Relaxed surfaces of V9B22Ir2Os3 (P-6m2)

Miller indices refer to the conventional cell with roughly a = 3.0 Å, c = 41.1 Å. A slab's termination, or an adsorbate's site, needn't be the most stable one. Unless it was free, the lattice is the bulk crystal's, which may come from another functional.

A (0001) slab (22 B, 2 Ir, 3 Os and 9 V atoms), relaxed in r2SCAN with the first 27 atoms held:
36
Lattice="2.9617 0 0 -1.4808 2.5649 0 0 0 54.0261" pbc="T T F"
V 0 0 11.817
B 1.481 0.855 13.331
B 0 1.71 13.33
V 0 0 14.84
B 1.481 0.855 16.355
B 0 1.71 16.362
V 0 0 17.851
B 1.481 0.855 19.416
B 0 1.71 19.391
V 0 0 20.838
B 0 1.71 22.344
Ir 0 0 23.657
B 0 1.71 25.084
Os 0 0 26.455
B 0 1.71 27.883
Os 0 0 29.281
B 0 1.71 30.68
Os 0 0 32.108
B 0 1.71 33.479
Ir 0 0 34.906
B 0 1.71 36.219
V 0 0 37.725
B 1.481 0.855 39.147
B 0 1.71 39.172
V 0 0 40.711
B 1.481 0.855 42.208
B 0 1.71 42.201
B 1.481 0.855 7.273
B 0 1.71 7.274
V 0 0 8.82
B 1.481 0.855 10.29
B 0 1.71 10.29
V 0 0 43.706
B 1.481 0.855 45.266
B 0 1.71 45.268
V 0 0 46.609

A (0001) slab (22 B, 2 Ir, 3 Os and 9 V atoms), relaxed in r2SCAN with the first 27 atoms held:
36
Lattice="2.9617 0 0 -1.4808 2.5649 0 0 0 54.0291" pbc="T T F"
V 0 0 11.819
B 1.481 0.855 13.331
B 0 1.71 13.331
V 0 0 14.843
B 1.481 0.855 16.358
B 0 1.71 16.357
V 0 0 17.867
B 1.481 0.855 19.382
B 0 1.71 19.389
V 0 0 20.878
B 1.481 0.855 22.443
B 0 1.71 22.418
V 0 0 23.865
B 0 1.71 25.371
Ir 0 0 26.683
B 0 1.71 28.111
Os 0 0 29.482
B 0 1.71 30.909
Os 0 0 32.308
B 0 1.71 33.707
Os 0 0 35.134
B 0 1.71 36.505
Ir 0 0 37.933
B 0 1.71 39.246
V 0 0 40.751
B 1.481 0.855 42.173
B 0 1.71 42.198
B 1.481 0.855 7.276
B 0 1.71 7.276
V 0 0 8.822
B 1.481 0.855 10.291
B 0 1.71 10.292
V 0 0 43.724
B 1.481 0.855 45.272
B 0 1.71 45.263
V 0 0 46.617

A (10-13) slab (110 B, 10 Ir, 15 Os and 45 V atoms), relaxed in r2SCAN with the first 101 atoms held:
180
Lattice="2.9617 0 0 1.4808 41.6942 0 0 0 30.2697" pbc="T T F"
V 2.962 10.892 11.748
B 1.481 6.335 11.763
Ir 1.481 25.192 11.824
B 2.962 29.517 11.766
B 2.962 20.88 11.884
B 2.962 3.199 12.044
B 1.481 35.657 12.049
V 2.962 40.274 12.046
B 1.481 9.312 12.322
Ir 2.962 13.662 12.269
V 1.481 27.962 12.344
B 2.962 32.526 12.331
B 2.962 23.631 12.401
V 1.481 1.552 12.604
B 2.962 6.171 12.602
B 1.481 38.63 12.607
Os 2.962 16.412 12.785
B 1.481 12.214 12.867
B 2.962 26.324 12.906
V 1.481 30.897 12.895
B 2.962 35.497 12.889
V 1.481 4.524 13.162
B 2.962 9.179 13.167
B 1.481 41.603 13.166
Os 2.962 19.19 13.307
B 1.481 14.907 13.372
B 2.962 38.472 13.448
B 2.962 29.226 13.451
V 1.481 33.857 13.451
B 2.962 2.882 13.724
V 1.481 7.483 13.718
Os 2.962 21.968 13.828
B 1.481 17.658 13.889
B 2.962 32.203 14.01
V 1.481 36.828 14.009
B 2.962 41.445 14.006
B 2.962 5.862 14.283
V 1.481 10.419 14.269
Ir 2.962 24.719 14.345
B 1.481 29.044 14.287
B 1.481 20.407 14.405
B 1.481 2.725 14.564
B 2.962 35.183 14.57
V 1.481 39.801 14.567
B 2.962 8.839 14.842
Ir 1.481 13.189 14.789
B 1.481 23.158 14.921
V 2.962 27.489 14.865
B 1.481 32.052 14.852
V 2.962 1.079 15.125
B 1.481 5.697 15.122
B 2.962 38.157 15.128
Os 1.481 15.939 15.306
B 2.962 11.741 15.387
B 1.481 25.851 15.427
V 2.962 30.424 15.416
B 1.481 35.024 15.41
V 2.962 4.051 15.683
B 1.481 8.706 15.687
B 2.962 41.129 15.686
Os 1.481 18.717 15.827
B 2.962 14.434 15.893
B 1.481 28.753 15.972
V 2.962 33.383 15.972
B 1.481 37.999 15.969
B 1.481 2.408 16.245
V 2.962 7.01 16.239
Os 1.481 21.495 16.349
B 2.962 17.185 16.41
B 1.481 31.73 16.531
V 2.962 36.355 16.53
B 1.481 40.971 16.527
B 1.481 5.389 16.804
V 2.962 9.945 16.79
B 2.962 28.571 16.808
B 2.962 19.934 16.926
Ir 1.481 24.245 16.865
B 2.962 2.252 17.085
B 1.481 34.71 17.091
V 2.962 39.327 17.088
Ir 2.962 12.716 17.31
B 1.481 8.366 17.363
B 2.962 22.684 17.442
V 1.481 27.015 17.386
B 2.962 31.579 17.373
V 1.481 0.606 17.646
B 2.962 5.224 17.643
B 1.481 37.683 17.649
Os 2.962 15.466 17.827
B 1.481 11.268 17.908
B 2.962 25.378 17.948
V 1.481 29.951 17.937
B 2.962 34.551 17.931
V 1.481 3.577 18.204
B 2.962 8.232 18.208
B 1.481 40.656 18.207
Os 2.962 18.244 18.348
B 1.481 13.961 18.414
B 2.962 28.28 18.493
V 1.481 32.91 18.493
B 2.962 37.526 18.489
B 1.481 10.105 7.496
B 2.962 10.029 8.033
V 1.481 8.391 8.816
B 2.962 6.813 9.262
V 1.481 11.32 9.27
B 2.962 9.74 9.788
B 1.481 6.47 9.911
Ir 1.481 14.069 9.87
V 2.962 1.947 10.287
B 2.962 12.646 10.29
B 2.962 38.997 10.276
Os 1.481 16.848 10.465
B 1.481 0.419 10.62
B 1.481 9.61 10.635
V 2.962 31.284 10.572
B 2.962 15.353 10.746
V 2.962 5.047 10.754
B 1.481 38.834 10.798
Os 1.481 19.615 10.987
B 1.481 29.766 10.979
B 1.481 3.364 11.09
V 2.962 34.285 11.141
V 2.962 7.96 11.256
B 2.962 18.123 11.336
B 2.962 0.137 11.375
B 1.481 32.698 11.381
Os 1.481 22.378 11.503
V 2.962 37.333 11.628
V 1.481 6.507 18.645
B 2.962 1.955 18.779
Os 2.962 21.023 18.842
B 1.481 16.708 18.881
V 1.481 35.893 19.033
B 2.962 31.269 19.087
B 2.962 40.505 19.074
V 1.481 9.577 19.199
B 1.481 19.484 19.393
Ir 2.962 23.764 19.354
B 1.481 28.087 19.359
B 2.962 5.106 19.516
B 1.481 1.81 19.649
B 2.962 34.234 19.625
V 1.481 38.858 19.599
Ir 1.481 12.291 19.879
B 1.481 22.212 19.919
V 2.962 26.533 19.88
B 1.481 31.102 19.949
B 2.962 10.817 20.146
V 2.962 0.145 20.153
B 1.481 4.756 20.157
B 2.962 37.212 20.217
Os 1.481 15.017 20.341
B 1.481 24.881 20.439
V 2.962 29.454 20.446
B 1.481 34.093 20.488
V 2.962 3.16 20.581
B 2.962 13.548 20.805
Os 1.481 17.785 20.827
B 2.962 40.288 20.847
V 2.962 32.452 21.005
B 1.481 27.872 21.124
B 1.481 37.063 21.139
B 2.962 16.289 21.25
B 1.481 1.617 21.439
Os 1.481 20.547 21.357
V 2.962 35.375 21.448
B 1.481 40.007 21.596
B 1.481 30.758 21.71
B 2.962 19.035 21.753
B 2.962 1.426 21.934
Ir 1.481 23.256 21.898
B 2.962 27.555 21.871
V 2.962 38.485 21.944
B 2.962 21.757 22.314
V 1.481 26.022 22.289
B 2.962 30.694 22.269
B 1.481 33.901 22.293
B 2.962 24.498 22.727
B 2.962 33.717 22.808

A (10-12) slab (110 B, 10 Ir, 15 Os and 45 V atoms), relaxed in r2SCAN with the first 98 atoms held:
180
Lattice="2.9617 0 0 0 41.2978 0 0 0 29.9257" pbc="T T F"
B 1.481 3.759 11.617
B 0 24.07 11.575
V 1.481 31.353 11.625
V 0 11.315 11.701
B 0 38.948 11.714
B 0 26.789 11.915
B 1.481 6.768 11.994
V 1.481 34.341 11.999
B 0 0.651 12.09
Ir 0 14.112 12.052
B 0 29.719 12.282
B 1.481 9.773 12.37
Os 0 16.889 12.399
V 1.481 37.341 12.375
B 0 3.654 12.466
B 1.481 12.703 12.737
B 0 32.725 12.658
B 0 6.655 12.841
Os 0 19.693 12.75
V 1.481 40.342 12.75
B 0 35.733 13.035
V 1.481 2.045 13.126
B 1.481 15.422 13.077
Os 0 22.498 13.101
B 1.481 29.588 13.127
B 0 9.692 13.221
B 1.481 18.199 13.425
Ir 0 25.274 13.449
B 0 38.735 13.411
V 1.481 5.045 13.501
B 1.481 32.625 13.507
B 0 0.439 13.786
B 1.481 20.975 13.772
V 0 28.071 13.799
V 1.481 8.033 13.875
B 1.481 35.626 13.883
B 1.481 23.752 14.12
B 0 3.44 14.162
V 1.481 10.997 14.246
V 0 31.035 14.17
B 1.481 38.629 14.259
B 0 6.449 14.539
B 1.481 26.471 14.46
V 0 34.022 14.544
B 1.481 0.332 14.635
Ir 1.481 13.793 14.597
B 1.481 29.401 14.827
B 0 9.455 14.915
Os 1.481 16.57 14.944
V 0 37.023 14.92
B 1.481 3.336 15.011
B 1.481 32.406 15.203
B 0 12.385 15.282
Os 1.481 19.375 15.295
V 0 40.023 15.295
B 1.481 6.336 15.386
B 0 15.104 15.622
Os 1.481 22.179 15.646
B 1.481 35.415 15.58
V 0 1.727 15.671
B 0 29.27 15.672
B 1.481 9.373 15.766
V 0 4.727 16.046
B 0 17.881 15.97
Ir 1.481 24.956 15.994
B 1.481 38.417 15.956
B 0 32.307 16.052
B 1.481 0.12 16.331
B 0 20.656 16.317
V 1.481 27.752 16.344
V 0 7.714 16.42
B 0 35.307 16.428
B 1.481 3.122 16.707
B 0 23.433 16.665
V 1.481 30.716 16.715
V 0 10.678 16.791
B 0 38.311 16.804
B 0 26.152 17.005
B 1.481 6.131 17.084
Ir 0 13.475 17.142
V 1.481 33.704 17.089
B 0 0.014 17.18
B 0 29.082 17.372
B 1.481 9.136 17.46
Os 0 16.251 17.489
V 1.481 36.704 17.465
B 0 3.017 17.556
B 0 32.088 17.748
B 1.481 12.066 17.827
Os 0 19.056 17.84
V 1.481 39.705 17.84
B 0 6.017 17.931
B 0 35.096 18.125
V 1.481 1.408 18.216
B 1.481 14.785 18.167
Os 0 21.86 18.191
B 1.481 28.951 18.217
B 0 9.055 18.311
B 1.481 10.27 7.506
B 0 10.224 8.046
V 1.481 8.637 8.928
V 1.481 11.589 9.202
V 0 31.557 9.281
B 0 7.086 9.47
Ir 1.481 14.37 9.632
V 0 34.626 9.628
B 0 10.042 9.815
B 1.481 30.065 9.755
B 1.481 33.044 9.99
V 0 37.65 10.005
B 1.481 6.784 10.138
B 0 12.976 10.141
Os 1.481 17.182 10.051
B 1.481 36.068 10.35
B 0 15.707 10.431
Os 1.481 19.972 10.415
V 0 40.643 10.393
B 0 29.762 10.457
B 1.481 9.966 10.669
V 0 2.341 10.789
Os 1.481 22.77 10.759
B 1.481 39.072 10.761
B 0 18.499 10.852
B 0 32.946 10.931
B 1.481 0.773 11.129
V 0 5.42 11.071
Ir 1.481 25.571 11.08
B 0 21.3 11.186
V 1.481 28.356 11.343
B 0 35.951 11.296
V 0 8.357 11.389
V 1.481 4.407 18.528
B 1.481 17.558 18.465
Ir 0 24.629 18.507
B 0 38.103 18.528
B 1.481 31.973 18.631
V 1.481 7.362 18.846
B 1.481 20.356 18.818
V 0 27.427 18.855
B 0 41.121 18.91
B 1.481 34.985 19.002
V 1.481 10.457 19.218
B 1.481 23.114 19.182
V 0 30.374 19.236
B 0 2.835 19.259
B 1.481 38.001 19.394
B 1.481 25.81 19.523
V 0 33.387 19.586
Ir 1.481 13.208 19.733
B 0 6.025 19.799
B 1.481 41.028 19.777
Os 1.481 15.956 20.026
B 1.481 28.829 20
V 0 36.39 19.983
B 1.481 2.762 20.128
B 0 11.753 20.088
Os 1.481 18.749 20.346
B 1.481 5.707 20.446
B 1.481 31.717 20.414
V 0 39.415 20.367
B 0 14.519 20.579
V 0 1.146 20.746
Os 1.481 21.538 20.72
B 0 28.567 20.772
B 1.481 34.757 20.785
B 0 17.281 20.858
V 0 4.146 20.975
B 0 31.678 20.976
Ir 1.481 24.28 21.086
B 0 20.048 21.201
B 1.481 37.786 21.177
V 1.481 27.066 21.291
B 0 34.674 21.34
B 0 22.808 21.595
B 1.481 40.838 21.562
B 0 37.718 21.73
B 0 25.576 21.829
B 1.481 2.696 21.935
B 0 40.768 22.118
B 0 2.547 22.45

A (10-17) slab (110 B, 10 Ir, 15 Os and 45 V atoms), relaxed in r2SCAN with the first 68 atoms held:
180
Lattice="2.9617 0 0 1.4808 44.7386 0 0 0 26.2138" pbc="T T F"
B 2.962 2.869 11.016
Ir 2.962 19.801 10.967
V 2.962 32.705 11.02
Os 1.481 13.62 11.059
B 2.962 24.395 11.113
V 1.481 39.274 11.098
V 1.481 1.092 11.171
Ir 2.962 7.439 11.151
B 1.481 18.151 11.178
B 1.481 30.976 11.196
B 2.962 11.996 11.281
B 2.962 37.546 11.275
B 1.481 5.893 11.408
B 1.481 44.124 11.356
B 1.481 24.029 11.886
B 2.962 30.631 11.979
V 2.962 22.383 12.098
B 1.481 37.203 12.058
B 2.962 43.774 12.137
Os 1.481 16.209 12.194
V 1.481 28.906 12.156
V 2.962 35.475 12.234
Os 2.962 10.002 12.274
B 1.481 20.661 12.277
B 2.962 27.169 12.328
V 1.481 42.044 12.312
V 1.481 3.828 12.369
B 2.962 14.558 12.404
B 1.481 33.746 12.41
B 1.481 8.403 12.507
B 2.962 40.317 12.489
B 2.962 2.16 12.572
B 1.481 26.832 13.114
B 2.962 33.404 13.193
Ir 1.481 18.772 13.317
V 2.962 25.119 13.297
B 1.481 39.975 13.272
B 1.481 1.839 13.365
Os 2.962 12.591 13.409
V 1.481 31.675 13.37
V 2.962 38.245 13.448
V 2.962 0.063 13.52
Ir 1.481 6.41 13.501
B 2.962 17.122 13.527
B 1.481 23.365 13.462
B 2.962 29.946 13.545
B 1.481 10.967 13.63
B 1.481 36.517 13.624
B 2.962 43.094 13.706
B 2.962 4.864 13.757
B 2.962 22.999 14.235
B 1.481 29.602 14.328
V 1.481 21.354 14.448
B 2.962 36.174 14.407
Os 2.962 15.18 14.543
V 2.962 27.877 14.505
B 1.481 42.745 14.486
Os 1.481 8.973 14.624
B 2.962 19.631 14.626
V 1.481 34.445 14.583
V 2.962 2.799 14.719
B 1.481 26.14 14.678
V 2.962 41.014 14.661
B 1.481 13.529 14.753
B 2.962 32.717 14.759
B 1.481 39.288 14.838
B 1.481 1.13 14.921
B 2.962 7.374 14.857
B 2.962 32.608 7.301
B 1.481 39.186 7.382
B 1.481 0.991 7.479
B 1.481 22.574 7.597
V 2.962 24.069 7.595
B 2.962 29.331 7.615
V 1.481 31.029 7.581
Os 1.481 18.06 7.658
B 1.481 35.925 7.676
V 2.962 37.606 7.65
V 1.481 44.152 7.73
Os 2.962 11.912 7.76
B 2.962 42.477 7.753
B 2.962 4.251 7.856
V 1.481 5.811 7.893
B 1.481 10.353 7.899
B 2.962 16.474 7.874
B 1.481 28.81 8.149
B 2.962 35.411 8.238
B 1.481 41.966 8.316
B 1.481 3.776 8.493
Ir 1.481 20.832 8.626
B 1.481 25.468 8.641
V 1.481 33.731 8.601
V 2.962 27.243 8.674
V 2.962 40.297 8.681
V 2.962 2.067 8.787
Os 2.962 14.582 8.827
B 2.962 19.166 8.752
Ir 1.481 8.47 8.864
B 1.481 12.994 8.885
B 2.962 32.023 8.88
B 1.481 0.397 9.047
B 2.962 6.949 8.965
B 1.481 38.589 8.956
B 2.962 25.109 9.501
V 1.481 23.432 9.728
B 1.481 31.652 9.651
B 2.962 38.215 9.726
B 2.962 0.032 9.809
V 2.962 29.954 9.835
Os 2.962 17.206 9.92
B 2.962 21.656 9.916
B 1.481 28.237 9.929
V 1.481 36.508 9.904
V 2.962 4.852 10.023
Os 1.481 11.014 9.989
B 2.962 34.787 9.974
V 2.962 43.069 9.985
B 1.481 15.571 10.097
B 1.481 41.354 10.054
B 1.481 3.168 10.173
B 2.962 9.403 10.162
B 2.962 27.879 10.75
B 1.481 34.437 10.803
V 1.481 26.155 10.912
B 2.962 41.002 10.883
B 2.962 25.813 15.526
Ir 2.962 17.791 15.617
V 1.481 24.105 15.6
B 1.481 32.368 15.611
Os 1.481 11.607 15.684
V 2.962 30.653 15.692
B 2.962 38.928 15.687
B 2.962 0.762 15.754
Ir 2.962 5.424 15.791
B 1.481 16.108 15.841
B 2.962 22.361 15.831
V 1.481 37.211 15.769
V 2.962 43.756 15.844
B 2.962 9.964 15.899
B 1.481 28.947 15.871
B 1.481 3.878 15.991
B 2.962 35.502 15.952
B 1.481 42.059 16.026
B 1.481 21.992 16.622
B 2.962 28.584 16.638
B 1.481 35.129 16.721
B 2.962 41.679 16.794
Os 1.481 14.141 16.875
V 2.962 20.31 16.851
V 1.481 26.897 16.89
Os 2.962 7.939 16.962
B 1.481 18.664 16.96
V 2.962 33.42 16.984
V 1.481 1.674 17.118
B 2.962 12.552 17.116
V 1.481 39.971 17.057
B 2.962 25.226 17.251
B 1.481 6.397 17.359
B 1.481 31.753 17.351
B 2.962 38.304 17.426
B 2.962 0.088 17.496
Ir 1.481 16.74 17.801
B 1.481 24.739 17.817
Os 2.962 10.578 17.857
V 2.962 23.129 17.856
V 1.481 29.566 17.948
B 2.962 31.244 17.919
Ir 1.481 4.363 17.97
B 1.481 9.15 18.038
B 2.962 15.334 17.968
V 2.962 36.111 18.025
B 1.481 37.795 17.996
B 2.962 3.008 18.088
V 1.481 42.644 18.103
B 2.962 44.339 18.064
B 2.962 27.982 18.205
B 1.481 21.399 18.316
B 1.481 34.529 18.293
B 2.962 41.075 18.366
B 2.962 21.159 18.808

A (10-10) slab (110 B, 10 Ir, 15 Os and 45 V atoms), relaxed in r2SCAN with the first 86 atoms held:
180
Lattice="2.9617 0 0 0 40.978 0 0 0 28.2394" pbc="T T F"
V 0 0 11.555
V 0 3.024 11.555
V 0 6.048 11.555
V 0 9.059 11.555
V 0 12.046 11.555
Ir 0 14.864 11.555
Os 0 17.663 11.555
Os 0 20.489 11.555
Os 0 23.315 11.555
Ir 0 26.114 11.555
V 0 28.932 11.555
V 0 31.919 11.555
V 0 34.93 11.555
V 0 37.954 11.555
B 1.481 1.512 12.41
B 1.481 4.538 12.41
B 1.481 7.57 12.41
B 1.481 10.599 12.41
B 1.481 13.552 12.41
B 1.481 16.292 12.41
B 1.481 19.09 12.41
B 1.481 21.888 12.41
B 1.481 24.686 12.41
B 1.481 27.426 12.41
B 1.481 30.379 12.41
B 1.481 33.408 12.41
B 1.481 36.44 12.41
B 1.481 39.466 12.41
B 0 1.512 13.265
B 0 4.539 13.265
B 0 7.563 13.265
B 0 10.624 13.265
B 0 30.354 13.265
B 0 33.415 13.265
B 0 36.439 13.265
B 0 39.466 13.265
V 1.481 0 14.12
V 1.481 3.024 14.12
V 1.481 6.048 14.12
V 1.481 9.059 14.12
V 1.481 12.046 14.12
Ir 1.481 14.864 14.12
Os 1.481 17.663 14.12
Os 1.481 20.489 14.12
Os 1.481 23.315 14.12
Ir 1.481 26.114 14.12
V 1.481 28.932 14.12
V 1.481 31.919 14.12
V 1.481 34.93 14.12
V 1.481 37.954 14.12
B 0 1.512 14.975
B 0 4.538 14.975
B 0 7.57 14.975
B 0 10.599 14.975
B 0 13.552 14.975
B 0 16.292 14.975
B 0 19.09 14.975
B 0 21.888 14.975
B 0 24.686 14.975
B 0 27.426 14.975
B 0 30.379 14.975
B 0 33.408 14.975
B 0 36.44 14.975
B 0 39.466 14.975
B 1.481 1.512 15.83
B 1.481 4.539 15.83
B 1.481 7.563 15.83
B 1.481 10.624 15.83
B 1.481 30.354 15.83
B 1.481 33.415 15.83
B 1.481 36.439 15.83
B 1.481 39.466 15.83
V 0 0 16.685
V 0 3.024 16.685
V 0 6.048 16.685
V 0 9.059 16.685
V 0 12.046 16.685
Ir 0 14.864 16.685
Os 0 17.663 16.685
Os 0 20.489 16.685
Os 0 23.315 16.685
Ir 0 26.114 16.685
V 0 28.932 16.685
V 0 31.919 16.685
V 0 34.93 16.685
V 0 37.954 16.685
B 1.481 10.568 7.486
B 1.481 30.41 7.486
B 0 10.574 8.042
B 0 30.404 8.042
V 1.481 12.041 9.033
V 1.481 28.937 9.033
V 1.481 9.122 9.058
Ir 1.481 14.838 9.121
Ir 1.481 26.14 9.121
V 1.481 31.856 9.058
V 1.481 0 9.154
V 1.481 3.021 9.156
V 1.481 6.041 9.161
Os 1.481 17.676 9.189
Os 1.481 20.489 9.205
Os 1.481 23.302 9.189
V 1.481 34.937 9.161
V 1.481 37.957 9.156
B 0 1.511 9.713
B 0 4.532 9.715
B 0 7.548 9.714
B 0 16.259 9.749
B 0 24.719 9.749
B 0 33.43 9.714
B 0 36.446 9.715
B 0 39.467 9.713
B 0 10.583 9.828
B 0 13.522 9.801
B 0 19.08 9.819
B 0 21.898 9.819
B 0 27.456 9.801
B 0 30.395 9.828
B 1.481 7.561 10.643
B 1.481 33.417 10.643
B 1.481 1.509 10.659
B 1.481 4.532 10.66
B 1.481 10.598 10.684
B 1.481 30.38 10.684
B 1.481 36.446 10.66
B 1.481 39.469 10.659
B 1.481 16.29 17.527
B 1.481 19.08 17.49
B 1.481 21.898 17.49
B 1.481 24.688 17.527
B 1.481 1.516 17.565
B 1.481 4.551 17.571
B 1.481 7.562 17.558
B 1.481 10.588 17.585
B 1.481 13.585 17.569
B 1.481 27.393 17.569
B 1.481 30.39 17.585
B 1.481 33.416 17.558
B 1.481 36.427 17.571
B 1.481 39.462 17.565
B 0 1.518 18.438
B 0 4.557 18.441
B 0 7.584 18.436
B 0 33.394 18.436
B 0 36.421 18.441
B 0 39.46 18.438
B 0 10.611 18.513
B 0 30.367 18.513
V 1.481 9.016 19.144
V 1.481 12.141 19.14
V 1.481 28.837 19.14
V 1.481 31.962 19.144
V 1.481 0 19.219
V 1.481 3.031 19.227
V 1.481 6.06 19.246
Os 1.481 17.686 19.234
Os 1.481 20.489 19.207
Os 1.481 23.292 19.234
V 1.481 34.918 19.246
V 1.481 37.947 19.227
Ir 1.481 14.935 19.304
Ir 1.481 26.043 19.304
B 0 13.538 19.842
B 0 27.44 19.842
B 0 19.098 19.897
B 0 21.88 19.897
B 0 16.34 19.973
B 0 24.638 19.973
B 0 1.523 20.239
B 0 4.571 20.236
B 0 7.729 20.241
B 0 33.249 20.241
B 0 36.407 20.236
B 0 39.455 20.239
B 1.481 1.522 20.798
B 1.481 4.576 20.804
B 1.481 7.633 20.784
B 1.481 33.345 20.784
B 1.481 36.402 20.804
B 1.481 39.456 20.798

A (10-11) slab (110 B, 10 Ir, 15 Os and 45 V atoms), relaxed in r2SCAN with the first 74 atoms held:
180
Lattice="2.9617 0 0 1.4808 41.0582 0 0 0 28.4106" pbc="T T F"
V 2.962 11.702 11.637
B 2.962 39.175 11.643
B 1.481 1.136 11.832
Ir 2.962 14.515 11.813
B 1.481 30.028 11.927
B 1.481 4.155 12.021
Os 2.962 17.308 11.988
B 1.481 33.083 12.118
B 1.481 7.181 12.211
Os 2.962 20.129 12.164
Os 2.962 22.949 12.341
B 1.481 36.101 12.307
B 1.481 10.204 12.4
Ir 2.962 25.742 12.516
B 1.481 39.122 12.496
B 1.481 13.151 12.584
B 2.962 1.082 12.685
V 2.962 28.555 12.692
B 1.481 15.886 12.755
B 2.962 4.103 12.874
B 1.481 18.679 12.93
V 2.962 31.536 12.878
B 2.962 7.121 13.063
B 1.481 21.471 13.105
V 2.962 34.541 13.066
B 2.962 10.176 13.255
B 1.481 24.264 13.28
V 2.962 37.559 13.255
V 2.962 40.577 13.444
B 1.481 26.999 13.451
V 1.481 2.538 13.633
B 1.481 29.946 13.635
V 1.481 5.555 13.822
B 1.481 32.969 13.825
V 1.481 8.561 14.01
B 1.481 35.995 14.014
V 1.481 11.542 14.197
B 1.481 39.015 14.203
B 2.962 0.975 14.392
Ir 1.481 14.355 14.373
Os 1.481 17.147 14.548
B 2.962 29.868 14.487
B 2.962 3.995 14.581
Os 1.481 19.968 14.724
B 2.962 32.923 14.678
B 2.962 7.021 14.77
Os 1.481 22.789 14.901
B 2.962 35.941 14.867
B 2.962 10.044 14.96
B 2.962 12.991 15.144
Ir 1.481 25.582 15.076
B 2.962 38.962 15.056
B 1.481 0.922 15.245
B 2.962 15.726 15.315
V 1.481 28.395 15.252
B 1.481 3.943 15.434
V 1.481 31.376 15.438
B 2.962 18.519 15.49
B 1.481 6.961 15.623
V 1.481 34.381 15.626
B 2.962 21.311 15.665
B 1.481 10.015 15.814
B 2.962 24.104 15.84
V 1.481 37.399 15.815
B 2.962 26.839 16.011
V 1.481 40.417 16.004
V 2.962 2.378 16.193
B 2.962 29.786 16.195
V 2.962 5.395 16.382
B 2.962 32.809 16.384
V 2.962 8.4 16.57
B 2.962 35.835 16.574
V 2.962 11.381 16.757
B 2.962 38.854 16.763
B 1.481 10.478 7.486
B 2.962 10.451 8.042
V 2.962 31.767 7.961
V 2.962 34.833 8.118
V 2.962 37.87 8.295
B 1.481 30.312 8.524
V 2.962 40.884 8.489
B 1.481 33.282 8.583
V 1.481 2.845 8.68
B 1.481 36.317 8.746
V 1.481 5.86 8.875
V 1.48 8.939 8.967
B 1.481 39.341 8.952
B 2.962 1.301 9.14
V 1.481 11.852 9.121
B 2.962 30.05 9.239
B 2.962 4.318 9.332
Ir 1.481 14.639 9.38
B 2.961 7.33 9.522
B 2.962 33.242 9.527
Os 1.481 17.467 9.626
B 2.962 36.263 9.696
B 2.962 10.348 9.825
Os 1.481 20.273 9.817
B 2.962 39.283 9.896
B 2.961 13.284 9.98
Os 1.481 23.081 9.981
B 1.481 1.24 10.084
B 2.962 16.018 10.098
Ir 1.481 25.913 10.106
V 1.481 28.707 10.208
B 1.481 4.26 10.275
B 2.962 18.828 10.344
V 1.481 31.693 10.338
B 1.481 7.284 10.449
B 2.962 21.64 10.516
V 1.481 34.698 10.508
B 2.962 24.455 10.628
B 1.481 10.31 10.68
V 1.481 37.717 10.693
B 2.962 27.199 10.831
V 1.481 40.737 10.887
V 2.962 2.697 11.073
B 2.962 30.11 11.053
V 2.962 5.717 11.264
B 2.962 33.136 11.258
B 2.962 36.158 11.438
V 2.962 8.72 11.465
Ir 2.962 14.208 16.902
B 1.481 0.819 16.977
Os 2.962 16.992 17.078
B 1.481 29.693 17.076
B 1.481 3.847 17.173
Os 2.962 19.813 17.241
B 1.481 6.853 17.349
B 1.481 32.745 17.273
Os 2.962 22.629 17.429
B 1.481 35.773 17.454
B 1.481 9.872 17.565
Ir 2.962 25.41 17.601
B 1.481 38.799 17.645
B 1.481 12.872 17.714
B 2.962 0.768 17.848
B 1.481 15.574 17.838
V 2.962 28.221 17.785
B 2.962 3.799 18.042
B 1.481 18.359 17.97
V 2.962 31.187 17.981
B 1.481 21.17 18.149
V 2.962 34.217 18.137
B 2.962 6.82 18.226
V 2.962 37.236 18.337
B 1.481 23.941 18.355
B 2.962 9.839 18.493
B 1.481 26.652 18.546
V 2.962 40.258 18.526
V 1.481 2.226 18.73
B 1.481 29.694 18.85
V 1.481 5.248 18.939
V 1.481 8.207 19.023
B 1.481 32.602 19.07
V 1.481 11.335 19.203
B 1.481 35.656 19.249
B 1.481 38.685 19.442
Ir 1.481 14.116 19.522
B 2.962 0.66 19.645
Os 1.481 16.865 19.626
B 2.962 29.475 19.634
B 2.962 32.602 19.634
B 2.962 3.7 19.835
Os 1.481 19.664 19.768
B 2.962 35.612 19.809
B 2.961 6.854 20.037
B 2.962 12.69 19.98
Os 1.481 22.463 19.978
B 2.962 38.652 20.002
B 1.481 0.62 20.203
Ir 1.481 25.217 20.192
V 1.481 28.009 20.24
B 2.962 15.475 20.279
B 1.481 3.671 20.402
B 2.962 18.233 20.375
B 2.962 21.007 20.546
B 1.481 6.723 20.572
B 2.962 23.777 20.784
B 2.962 26.552 20.862
